Relaxed structures from a DFT study of these cases:
- dimethylbis(methylcyclopentadienyl)hafnium adsorbed on a full inhibitor layer of acetylacetone (enol) (bound by Hacac + NH2* → C5H7O2* + NH3; 3.4 per nm²) on amorphous Si3N4 with 4.3 NH2 and 4.3 NH per nm²
- the reaction [C5H7O2]* + Hf(MeCp)2Me2 → Me* + [C5H7O2]Hf(MeCp)2Me (Hf(MeCp)2Me2 = dimethylbis(methylcyclopentadienyl)hafnium) at a full inhibitor layer of acetylacetone (enol) (bound by Hacac + NH2* → C5H7O2* + NH3; 3.4 per nm²) on amorphous Si3N4 with 4.3 NH2 and 4.3 NH per nm²
- the reaction N-H* + Hf(MeCp)2Me2 → N-Hf(MeCp)2Me* + CH4 (Hf(MeCp)2Me2 = dimethylbis(methylcyclopentadienyl)hafnium) at a full inhibitor layer of acetylacetone (enol) (bound by Hacac + NH2* → C5H7O2* + NH3; 3.4 per nm²) on amorphous Si3N4 with 4.3 NH2 and 4.3 NH per nm²
- dimethylbis(methylcyclopentadienyl)hafnium adsorbed on a full inhibitor layer of acetylacetone (enol) (bound by Hacac + NH2* → C5H7O2* + NH3; 3.4 per nm²), less one molecule per cell, on amorphous Si3N4 with 4.3 NH2 and 4.3 NH per nm²
- the reaction N-H* + Hf(MeCp)2Me2 → N-Hf(MeCp)2Me* + CH4 (Hf(MeCp)2Me2 = dimethylbis(methylcyclopentadienyl)hafnium) at a full inhibitor layer of acetylacetone (enol) (bound by Hacac + NH2* → C5H7O2* + NH3; 3.4 per nm²), less one molecule per cell, on amorphous Si3N4 with 4.3 NH2 and 4.3 NH per nm²
- the reaction [C5H7O2]* + Hf(MeCp)2Me2 → Me* + [C5H7O2]Hf(MeCp)2Me (Hf(MeCp)2Me2 = dimethylbis(methylcyclopentadienyl)hafnium) at a full inhibitor layer of acetylacetone (enol) (bound by Hacac + NH2* → C5H7O2* + NH3; 3.4 per nm²), less one molecule per cell, on amorphous Si3N4 with 4.3 NH2 and 4.3 NH per nm²

They can include metastable forms and reference structures, such as a clean host or a free molecule. Learned potentials proposed many of the starting structures, and made any amorphous part.

A slab (C29H63HfN43O6Si31), relaxed in r2SCAN+rVV10 with the first 39 atoms held:
173
Lattice="10.7284 0 0 0.5929 10.8538 0 0 0 30" pbc="T T F"
H 2.188 4.547 6
H 5.754 2.33 6.18
H 10.494 4.261 6.169
H 3.997 7.335 6.398
H 6.981 8.052 6.418
H 3.483 2.948 6.589
H 6.258 10.457 6.727
H 5.228 4.859 6.786
Si 1.007 4.577 6.898
H 1.956 8.568 7.009
H 10.335 1.802 7.178
N 3.734 6.919 7.282
Si 5.192 1.868 7.478
N 3.711 2.662 7.536
N 8.811 6.255 7.483
H 2.967 10.382 7.474
N 5.474 0.144 7.553
H 8.732 0.884 7.606
H 11.187 8.916 7.608
N 0.959 6.191 7.706
Si 7.428 7.49 7.714
N 8.138 0.096 7.828
Si 4.791 5.75 7.882
Si 2.231 7.385 7.867
N 10.335 8.554 8.019
N 1.193 3.546 8.275
Si 10.277 6.88 8.401
N 3.258 10.443 8.433
Si 10.619 2.415 8.501
N 6.178 6.616 8.522
Si 6.697 0.455 8.707
N 6.376 2.136 8.839
Si 2.889 3.427 8.774
Si 9.291 9.658 8.783
Si 8.696 4.95 8.914
N 7.897 8.588 8.904
N 9.094 3.269 8.985
N 3.942 4.813 9.137
N 2.371 7.853 9.543
N 0.55 1.139 9.549
Si 2.267 0.796 9.614
Si 3.491 9.26 9.631
Si 7.498 3.023 9.844
N 9.779 5.978 9.79
N 7.275 4.738 9.895
N 3.067 2.271 10.01
N 4.986 8.624 10.002
Si 6.643 8.924 10.038
Si 6.426 6.196 10.216
N 7.108 10.535 10.336
N 9.654 10.547 10.296
Si 3.936 5.086 10.83
N 3.432 10.561 10.804
Si 10.538 0.268 10.881
Si 1.975 7.071 11.103
N 7.036 7.59 11.103
N 5.017 6.283 11.249
N 2.316 5.341 11.317
Si 10.02 5.764 11.446
N 7.788 2.444 11.457
Si 8.44 10.363 11.496
Si 3.657 2.449 11.632
N 4.645 3.785 11.609
Si 4.724 7.947 11.623
N 0.984 9.685 11.594
N 0.39 7.053 11.733
N 10.497 4.118 11.785
N 3.052 7.995 12.136
N 4.735 1.265 12.237
N 10.497 1.361 12.248
Si 9.424 2.766 12.292
Si 1.409 4.236 12.33
N 8.995 8.88 12.299
Si 4.379 10.707 12.26
Si 10.659 8.576 12.4
H 5.124 3.977 12.487
N 8.715 6.041 12.54
Si 7.966 7.55 12.509
Si 6.456 1.748 12.554
N 2.21 2.719 12.606
N 5.265 9.283 12.59
Si 2.15 9.361 12.836
N 7.382 0.363 12.898
Si 1.264 1.379 13.208
N 2.938 10.838 13.31
H 5.809 9.291 13.445
H 8.934 5.65 13.454
H 7.797 10.645 13.718
N 6.207 2.853 13.836
O 1.14 4.917 13.849
H 6.307 5.396 13.845
N 9.057 3.113 13.932
H 3.596 6.158 13.866
N 0.878 8.78 13.852
O 7.206 7.874 13.958
H 7.084 3.226 14.194
H 9.645 3.808 14.382
H 3.705 4.462 14.351
H 9.005 2.299 14.532
H 5.611 2.507 14.577
H 0.976 8.078 14.574
C 3.337 5.446 14.657
O 0.722 1.623 14.756
C 1.864 5.423 14.831
C 6.571 5.75 14.843
H 10.29 10.763 14.8
C 6.52 7.224 14.897
H 7.596 5.424 15.043
O 6.193 10.179 15.247
H 3.373 1.77 15.352
O 9.71 5.605 15.403
H 5.908 5.296 15.572
H 3.826 5.746 15.58
C 5.822 7.904 15.847
C 9.898 10.786 15.815
C 1.361 1.379 15.921
H 9.126 10.024 15.931
H 8.859 0.914 15.99
H 2.488 3.176 15.961
C 1.266 5.909 15.959
C 5.656 9.337 15.975
C 2.649 2.106 16.104
C 10.571 5.961 16.217
H 7.376 3.685 16.374
H 5.303 7.293 16.575
H 1.924 6.281 16.735
H 3.671 9.657 16.654
H 6.013 1.404 16.84
C 10.98 10.565 16.829
C 0.852 0.555 16.863
C 4.688 9.769 17.046
H 3.063 1.943 17.097
C 7.608 2.941 17.117
H 4.812 3.901 17.284
H 4.838 10.816 17.295
C 6.883 1.754 17.38
C 10.153 6.513 17.551
H 10.304 7.6 17.563
H 5.692 5.372 17.704
H 9.098 6.298 17.721
O 10.866 9.688 17.686
H 1.442 0.433 17.764
H 4.762 9.152 17.943
C 8.684 3.004 18.028
H 9.427 3.784 18.077
C 5.205 4.486 18.123
H 8.285 9.8 18.308
C 7.52 1.058 18.436
H 10.764 6.104 18.361
H 4.355 4.838 18.72
C 8.619 1.849 18.851
H 7.134 7.028 18.947
H 6.713 10.352 18.918
C 7.786 10.546 18.935
H 4.59 1.315 19.247
Hf 6.614 3.265 19.385
H 9.322 1.578 19.625
H 5.48 6.96 19.568
C 6.532 6.879 19.846
H 8.145 10.4 19.955
C 5.048 1.829 20.1
H 8.979 5.254 20.08
C 6.821 5.572 20.507
H 6.759 7.704 20.528
H 4.254 2.366 20.632
C 8.074 4.914 20.561
H 5.413 1.049 20.777
C 5.919 4.811 21.288
C 7.949 3.773 21.398
H 4.869 5.029 21.417
H 8.738 3.083 21.654
C 6.613 3.717 21.851
H 6.187 2.955 22.485

A slab (C15H43N43O6Si31), relaxed in r2SCAN+rVV10 with the first 39 atoms held:
138
Lattice="10.7284 0 0 0.5929 10.8538 0 0 0 27.5" pbc="T T F"
H 2.188 4.547 6
H 5.754 2.33 6.18
H 10.494 4.261 6.169
H 3.997 7.335 6.398
H 6.981 8.052 6.417
H 3.483 2.948 6.589
H 6.258 10.457 6.727
H 5.228 4.859 6.786
Si 1.007 4.577 6.898
H 1.956 8.568 7.009
H 10.335 1.802 7.178
N 3.734 6.919 7.282
Si 5.192 1.868 7.478
N 3.711 2.662 7.536
N 8.811 6.255 7.483
H 2.967 10.382 7.474
N 5.474 0.144 7.553
H 8.732 0.884 7.605
H 11.187 8.916 7.608
N 0.959 6.191 7.706
Si 7.428 7.49 7.714
N 8.138 0.096 7.828
Si 4.791 5.75 7.882
Si 2.231 7.385 7.867
N 10.335 8.554 8.019
N 1.193 3.546 8.275
Si 10.277 6.88 8.401
N 3.258 10.443 8.433
Si 10.619 2.415 8.501
N 6.178 6.616 8.522
Si 6.697 0.455 8.707
N 6.376 2.136 8.839
Si 2.889 3.427 8.774
Si 9.291 9.658 8.783
Si 8.696 4.95 8.914
N 7.897 8.588 8.904
N 9.094 3.269 8.985
N 3.942 4.813 9.137
N 2.371 7.853 9.543
N 0.548 1.138 9.548
Si 2.267 0.796 9.613
Si 3.491 9.26 9.63
Si 7.498 3.025 9.843
N 9.782 5.976 9.792
N 7.274 4.739 9.894
N 3.067 2.27 10.009
N 4.986 8.624 10.004
Si 6.644 8.921 10.039
Si 6.425 6.197 10.218
N 7.106 10.533 10.337
N 9.651 10.54 10.3
Si 3.935 5.09 10.83
N 3.432 10.561 10.803
Si 10.535 0.267 10.88
Si 1.969 7.076 11.104
N 7.043 7.587 11.099
N 2.314 5.346 11.314
N 5.016 6.286 11.252
N 7.792 2.453 11.457
Si 10.018 5.765 11.45
Si 8.435 10.358 11.499
Si 3.661 2.45 11.63
N 4.644 3.789 11.607
Si 4.717 7.95 11.625
N 0.98 9.685 11.593
N 0.385 7.057 11.742
N 10.502 4.122 11.798
N 3.045 7.998 12.139
N 4.74 1.267 12.238
N 10.499 1.362 12.244
Si 9.427 2.768 12.29
Si 1.417 4.241 12.334
N 8.982 8.875 12.315
Si 4.383 10.707 12.256
Si 10.652 8.581 12.409
H 5.127 3.983 12.483
N 8.707 6.03 12.541
Si 7.956 7.537 12.514
Si 6.463 1.755 12.553
N 2.215 2.72 12.602
N 5.266 9.281 12.592
Si 2.145 9.367 12.838
N 7.393 0.374 12.896
Si 1.268 1.381 13.198
N 2.94 10.841 13.304
H 8.92 5.629 13.452
H 5.79 9.288 13.462
H 7.78 10.649 13.704
N 6.21 2.864 13.834
H 3.598 6.162 13.777
N 9.062 3.098 13.935
O 1.182 4.914 13.856
N 0.869 8.801 13.859
O 7.169 7.822 13.953
H 6.276 5.34 14.121
H 7.083 3.24 14.201
H 9.666 3.774 14.395
H 3.773 4.519 14.397
H 8.998 2.27 14.513
H 5.61 2.514 14.571
C 3.375 5.512 14.628
H 0.965 8.109 14.59
O 0.739 1.622 14.754
C 1.904 5.453 14.824
H 9.597 0.021 14.896
C 6.592 7.246 15.002
C 6.632 5.769 15.06
H 3.422 1.706 15.242
H 7.667 5.443 15.201
O 6.337 10.211 15.152
O 9.761 5.598 15.376
H 3.87 5.911 15.508
C 1.427 1.351 15.886
H 2.584 3.129 15.879
H 6.034 5.384 15.883
C 9.899 10.848 15.945
C 2.733 2.057 16.02
C 1.303 5.928 15.953
C 6.018 8.004 15.978
C 5.946 9.448 16.042
H 9.125 10.097 16.094
H 8.909 0.98 16.211
C 10.605 5.943 16.211
H 1.951 6.329 16.723
C 0.955 0.51 16.83
H 5.598 7.459 16.814
C 11.073 10.532 16.832
H 3.183 1.88 16.994
H 4.216 10.028 17.124
C 5.3 10.021 17.278
H 5.041 0.193 17.423
C 10.171 6.441 17.559
H 10.343 7.522 17.617
O 11.02 9.591 17.619
H 1.587 0.351 17.695
H 9.112 6.237 17.706
H 5.502 9.425 18.168
H 10.759 5.984 18.357

A slab (C15H43N43O6Si31), relaxed in r2SCAN+rVV10 with the first 39 atoms held:
138
Lattice="10.7284 0 0 0.5929 10.8538 0 0 0 27.5" pbc="T T F"
H 2.188 4.547 6
H 5.754 2.33 6.18
H 10.494 4.261 6.169
H 3.997 7.335 6.398
H 6.981 8.052 6.417
H 3.483 2.948 6.589
H 6.258 10.457 6.727
H 5.228 4.859 6.786
Si 1.007 4.577 6.898
H 1.956 8.568 7.009
H 10.335 1.802 7.178
N 3.734 6.919 7.282
Si 5.192 1.868 7.478
N 3.711 2.662 7.536
N 8.811 6.255 7.483
H 2.967 10.382 7.474
N 5.474 0.144 7.553
H 8.732 0.884 7.605
H 11.187 8.916 7.608
N 0.959 6.191 7.706
Si 7.428 7.49 7.714
N 8.138 0.096 7.828
Si 4.791 5.75 7.882
Si 2.231 7.385 7.867
N 10.335 8.554 8.019
N 1.193 3.546 8.275
Si 10.277 6.88 8.401
N 3.258 10.443 8.433
Si 10.619 2.415 8.501
N 6.178 6.616 8.522
Si 6.697 0.455 8.707
N 6.376 2.136 8.839
Si 2.889 3.427 8.774
Si 9.291 9.658 8.783
Si 8.696 4.95 8.914
N 7.897 8.588 8.904
N 9.094 3.269 8.985
N 3.942 4.813 9.137
N 2.371 7.853 9.543
Si 2.258 0.797 9.61
N 0.536 1.132 9.556
Si 3.485 9.263 9.633
Si 7.501 3.026 9.841
N 9.793 5.966 9.79
N 7.275 4.738 9.894
N 3.065 2.266 10.002
N 4.986 8.641 10.011
Si 6.645 8.918 10.039
Si 6.426 6.198 10.215
N 7.106 10.531 10.346
N 9.652 10.509 10.321
Si 3.932 5.097 10.825
N 3.422 10.568 10.799
Si 10.535 0.257 10.901
Si 1.962 7.077 11.11
N 7.052 7.585 11.088
N 5.013 6.293 11.238
N 2.312 5.347 11.315
N 7.802 2.45 11.454
Si 10.023 5.76 11.456
Si 8.427 10.341 11.516
Si 3.666 2.449 11.617
N 4.651 3.787 11.58
Si 4.702 7.954 11.621
N 0.973 9.683 11.638
N 11.102 7.062 11.743
N 10.518 4.123 11.811
N 3.037 7.992 12.141
N 4.748 1.268 12.235
Si 4.391 10.698 12.241
N 10.508 1.363 12.263
Si 9.445 2.77 12.296
H 5.154 3.993 12.44
Si 1.431 4.24 12.351
Si 10.645 8.572 12.441
N 8.958 8.864 12.388
Si 6.465 1.775 12.544
N 8.718 6.035 12.54
Si 7.915 7.516 12.531
N 2.228 2.711 12.593
N 5.291 9.277 12.598
N 7.401 0.393 12.906
Si 2.153 9.349 12.876
Si 1.289 1.374 13.207
H 8.564 5.331 13.254
N 2.959 10.83 13.302
H 5.22 9.032 13.593
H 7.821 10.663 13.714
N 6.214 2.907 13.804
H 3.704 6.085 13.757
N 9.053 3.183 13.913
O 1.242 4.881 13.897
O 6.958 7.566 13.915
N 0.872 8.78 13.891
H 3.849 4.352 14.091
H 7.026 3.392 14.168
H 9.738 3.73 14.438
H 8.771 2.406 14.497
H 5.519 2.703 14.505
C 3.533 5.311 14.509
H 0.994 8.097 14.628
O 0.81 1.619 14.78
H 9.481 0.1 14.914
C 2.091 5.236 14.86
O 4.326 8.275 14.999
H 9.307 8.447 14.982
H 3.479 1.624 15.113
H 9.144 6.705 15.217
C 7.303 7.773 15.193
H 4.143 5.537 15.381
C 8.748 7.677 15.521
C 1.529 1.215 15.857
C 9.327 0.201 15.991
C 2.873 1.844 15.998
O 10.117 4.807 16.031
H 2.758 2.93 16.064
C 1.651 5.519 16.116
C 4.948 8.203 16.061
H 9.243 1.267 16.213
C 6.384 8.043 16.165
H 9.011 10.533 16.289
C 0.306 5.364 16.635
H 8.935 7.822 16.582
C 1.051 0.317 16.741
C 11.091 10.468 16.736
H 2.399 5.883 16.808
H 3.39 1.481 16.885
H 6.795 8.121 17.164
H 3.138 8.447 17.19
C 4.2 8.286 17.371
O 10.964 9.436 17.39
H 1.715 0.019 17.543
H 4.348 7.368 17.946
C 10.807 5.933 18.014
H 10.972 7.015 17.997
H 4.599 9.099 17.985
H 9.794 5.716 18.343
H 0.795 5.512 18.724

A slab (C29H63HfN43O6Si31), relaxed in r2SCAN+rVV10 with the first 39 atoms held:
173
Lattice="10.7284 0 0 0.5929 10.8538 0 0 0 30" pbc="T T F"
H 2.188 4.547 6
H 5.754 2.33 6.18
H 10.494 4.261 6.169
H 3.997 7.335 6.398
H 6.981 8.052 6.417
H 3.483 2.948 6.589
H 6.258 10.457 6.727
H 5.228 4.859 6.786
Si 1.007 4.577 6.898
H 1.956 8.568 7.009
H 10.335 1.802 7.178
N 3.734 6.919 7.282
Si 5.192 1.868 7.478
N 3.711 2.662 7.536
N 8.811 6.255 7.483
H 2.967 10.382 7.474
N 5.474 0.144 7.553
H 8.732 0.884 7.606
H 11.187 8.916 7.608
N 0.959 6.191 7.706
Si 7.428 7.49 7.714
N 8.138 0.096 7.828
Si 4.791 5.75 7.882
Si 2.231 7.385 7.867
N 10.335 8.554 8.019
N 1.193 3.546 8.275
Si 10.277 6.88 8.401
N 3.258 10.443 8.433
Si 10.619 2.415 8.501
N 6.178 6.616 8.522
Si 6.697 0.455 8.707
N 6.376 2.136 8.839
Si 2.889 3.427 8.774
Si 9.291 9.658 8.783
Si 8.696 4.95 8.914
N 7.897 8.588 8.904
N 9.094 3.269 8.985
N 3.942 4.813 9.137
N 2.371 7.853 9.543
Si 2.269 0.804 9.621
N 0.546 1.15 9.563
Si 3.484 9.265 9.634
N 9.79 5.962 9.777
Si 7.493 3.022 9.87
N 7.275 4.737 9.899
N 3.059 2.289 10.037
N 4.983 8.634 10.001
Si 6.639 8.92 10.028
Si 6.425 6.196 10.21
N 7.093 10.532 10.337
N 9.639 10.556 10.309
Si 3.942 5.079 10.823
N 3.447 10.572 10.799
Si 10.527 0.286 10.896
Si 1.976 7.062 11.084
N 7.032 7.587 11.081
N 5.015 6.282 11.235
N 2.323 5.334 11.293
Si 10.037 5.762 11.433
N 7.776 2.48 11.517
Si 8.413 10.362 11.497
N 4.646 3.786 11.647
Si 4.708 7.949 11.607
N 0.98 9.697 11.573
Si 3.652 2.442 11.673
N 11.111 7.065 11.678
N 10.542 4.126 11.778
N 3.04 7.983 12.117
N 4.745 1.267 12.264
N 10.49 1.367 12.286
Si 9.448 2.795 12.293
Si 1.437 4.25 12.339
N 8.965 8.868 12.318
Si 4.394 10.696 12.26
Si 10.648 8.576 12.354
H 5.038 4.065 12.539
N 8.742 6.054 12.52
Si 7.929 7.529 12.496
N 5.273 9.259 12.611
Si 6.448 1.774 12.688
N 2.203 2.714 12.674
Si 2.146 9.345 12.819
N 7.382 0.361 12.911
H 8.557 5.299 13.174
Si 1.26 1.339 13.27
N 2.944 10.811 13.292
H 3.828 6.074 13.483
H 5.187 9.011 13.602
H 7.837 10.609 13.708
O 1.265 5.06 13.822
N 0.859 8.744 13.798
N 9.124 3.371 13.865
O 6.983 7.612 13.891
H 6.829 3.55 14.068
N 6.288 2.69 14.153
H 3.816 4.441 14.176
H 9.842 3.906 14.346
C 3.574 5.491 14.366
H 8.619 2.798 14.519
H 0.984 8.018 14.49
C 2.127 5.592 14.681
O 0.702 1.335 14.844
H 5.95 10.59 14.814
H 9.277 8.82 14.936
H 8.899 0.938 15.036
H 7.905 5.169 15.024
H 9.318 7.062 14.967
C 7.364 7.902 15.137
O 4.353 8.233 15.11
H 4.051 0.861 15.178
H 4.172 5.855 15.192
H 2.738 3.015 15.348
C 8.827 7.937 15.397
H 1.132 3.713 15.547
C 4.964 0.404 15.584
H 6.248 5.311 15.685
H 11.019 10.053 15.702
C 7.29 5.116 15.913
C 1.71 6.115 15.874
C 8.494 1.076 16.028
C 1.207 1.721 16.042
C 1.855 3.042 15.993
O 10.256 5.204 16.027
C 5.041 8.205 16.133
H 1.837 9.421 16.126
Hf 6.269 2.058 16.193
C 6.482 8.129 16.15
H 7.433 4.134 16.361
H 7.983 10.03 16.374
H 5.252 10.637 16.428
C 0.458 5.839 16.535
H 2.479 6.586 16.469
H 9.036 7.967 16.464
C 0.856 9.664 16.544
H 7.657 5.822 16.644
C 7.712 0.134 16.737
H 9.252 3.084 16.652
H 4.661 4.214 16.758
C 8.678 2.194 16.874
H 11.111 8.771 16.942
H 2.14 3.404 16.976
H 6.94 8.25 17.124
C 1.025 1.107 17.234
H 3.62 1.765 17.233
H 3.419 8.758 17.431
C 4.372 8.235 17.489
C 4.982 3.542 17.552
C 1.005 10.695 17.606
H 4.179 7.206 17.814
C 4.321 2.296 17.854
C 7.449 0.636 18.033
C 0.373 6.229 17.993
H 1.376 1.675 18.088
C 8.016 1.927 18.097
H 6.11 6.035 18.32
H 10.065 6.431 18.265
H 1.004 7.077 18.256
H 5.002 8.692 18.253
H 0.703 5.37 18.587
C 5.595 3.992 18.776
H 7.471 5.057 18.844
O 0.695 10.475 18.772
H 6.543 10.187 18.866
H 7.98 2.58 18.955
C 6.399 5.23 18.996
C 4.566 2.002 19.196
C 7.465 10.694 19.155
H 8.195 9.936 19.454
H 4.211 1.121 19.713
C 5.326 3.043 19.758
H 6.659 0.464 20.019
H 6.273 5.584 20.021
H 5.691 3.086 20.776

A slab (C28H59HfN43O6Si31), relaxed in r2SCAN+rVV10 with the first 39 atoms held:
168
Lattice="10.7284 0 0 0.5929 10.8538 0 0 0 30" pbc="T T F"
H 2.188 4.547 6
H 5.754 2.33 6.18
H 10.494 4.261 6.169
H 3.997 7.335 6.398
H 6.981 8.052 6.417
H 3.483 2.948 6.589
H 6.258 10.457 6.727
H 5.228 4.859 6.786
Si 1.007 4.577 6.898
H 1.956 8.568 7.009
H 10.335 1.802 7.178
N 3.734 6.919 7.282
Si 5.192 1.868 7.478
N 3.711 2.662 7.536
N 8.811 6.255 7.483
H 2.967 10.382 7.474
N 5.474 0.144 7.553
H 8.732 0.884 7.606
H 11.187 8.916 7.608
N 0.959 6.191 7.706
Si 7.428 7.49 7.714
N 8.138 0.096 7.828
Si 4.791 5.75 7.882
Si 2.231 7.385 7.867
N 10.335 8.554 8.019
N 1.193 3.546 8.275
Si 10.277 6.88 8.401
N 3.258 10.443 8.433
Si 10.619 2.415 8.501
N 6.178 6.616 8.522
Si 6.697 0.455 8.707
N 6.376 2.136 8.839
Si 2.889 3.427 8.774
Si 9.291 9.658 8.783
Si 8.696 4.95 8.914
N 7.897 8.588 8.904
N 9.094 3.269 8.985
N 3.942 4.813 9.137
N 2.371 7.853 9.543
Si 2.266 0.804 9.624
N 0.543 1.154 9.575
Si 3.483 9.267 9.637
N 9.795 5.96 9.774
Si 7.489 3.019 9.879
N 7.275 4.737 9.901
N 3.061 2.29 10.035
N 4.984 8.637 10
Si 6.638 8.922 10.025
Si 6.426 6.196 10.209
N 7.096 10.53 10.336
N 9.644 10.547 10.313
Si 3.94 5.085 10.817
N 3.451 10.575 10.802
Si 10.519 0.299 10.913
Si 1.98 7.064 11.084
N 7.021 7.593 11.085
N 5.016 6.282 11.234
N 2.326 5.333 11.299
Si 10.044 5.757 11.43
N 7.762 2.47 11.528
Si 8.417 10.341 11.494
N 4.656 3.785 11.62
Si 4.726 7.954 11.607
N 0.976 9.71 11.598
Si 3.663 2.441 11.667
N 0.39 7.064 11.682
N 10.551 4.118 11.771
N 3.049 7.994 12.108
N 4.751 1.271 12.266
N 10.477 1.384 12.309
Si 9.424 2.82 12.313
Si 1.437 4.239 12.334
N 8.968 8.848 12.325
Si 4.398 10.698 12.265
H 5.173 4.095 12.429
Si 10.653 8.571 12.367
N 8.74 6.036 12.498
Si 7.933 7.506 12.492
N 5.284 9.266 12.617
Si 6.462 1.727 12.723
N 2.212 2.705 12.667
Si 2.152 9.345 12.83
N 7.39 0.323 12.912
H 8.569 5.263 13.149
Si 1.263 1.332 13.27
N 2.956 10.809 13.301
H 3.689 6.278 13.393
H 5.229 9.028 13.614
H 7.85 10.565 13.704
N 9.02 3.459 13.835
O 1.263 5.018 13.842
N 0.873 8.726 13.808
H 3.829 4.585 13.885
O 6.976 7.556 13.884
C 3.566 5.59 14.225
N 6.316 2.506 14.262
H 5.564 3.192 14.255
H 8.17 3.182 14.311
H 9.726 3.85 14.448
H 1.001 7.988 14.488
H 8.893 0.999 14.672
C 2.15 5.57 14.659
O 0.712 1.296 14.847
H 4.228 5.901 15.023
H 9.221 6.577 15
H 9.366 8.333 14.973
H 2.757 2.913 15.227
C 7.369 7.633 15.159
O 4.403 8.298 15.184
C 8.822 7.497 15.427
H 1.2 3.634 15.614
C 8.61 0.961 15.708
H 5.752 10.605 15.663
H 11.08 10.005 15.762
C 1.8 6.051 15.89
H 7.998 9.947 15.856
H 3.959 0.987 15.998
C 1.299 1.619 16.023
C 1.951 2.935 15.964
H 4.151 4.023 15.986
H 6.551 5.219 16.054
O 10.397 5.072 16.176
C 6.502 7.825 16.192
C 5.076 8.074 16.191
H 1.784 9.14 16.216
C 8.444 10.806 16.329
C 4.891 0.547 16.366
Hf 6.521 2.082 16.377
H 2.593 6.543 16.433
H 9.52 2.824 16.55
H 9.02 7.504 16.495
C 0.598 5.756 16.622
C 0.854 9.559 16.613
C 8.942 1.923 16.696
C 4.892 3.898 16.748
C 6.161 4.524 16.783
H 2.328 3.261 16.927
H 10.979 8.769 17.055
C 1.218 0.97 17.207
H 6.963 7.775 17.171
H 4.648 0.066 17.318
H 3.425 8.446 17.522
C 4.425 8.019 17.553
C 1.21 10.572 17.642
C 7.729 0.255 17.71
H 8.841 4.821 17.696
C 8.418 1.464 17.926
C 4.78 3.067 17.884
H 4.373 6.974 17.88
H 1.66 1.515 18.034
C 6.825 4.119 17.963
H 3.95 2.427 18.134
C 0.568 6.21 18.065
H 10.31 6.597 18.32
H 1.322 6.96 18.296
H 5.02 8.548 18.3
H 6.862 9.688 18.375
C 8.1 4.687 18.484
C 5.975 3.196 18.622
H 0.739 5.334 18.699
O 1.078 10.344 18.842
C 7.699 10.262 18.768
H 8.535 1.943 18.884
H 7.901 5.669 18.928
H 8.439 9.563 19.169
H 8.533 4.069 19.271
H 6.744 0.01 19.603
H 6.202 2.693 19.551
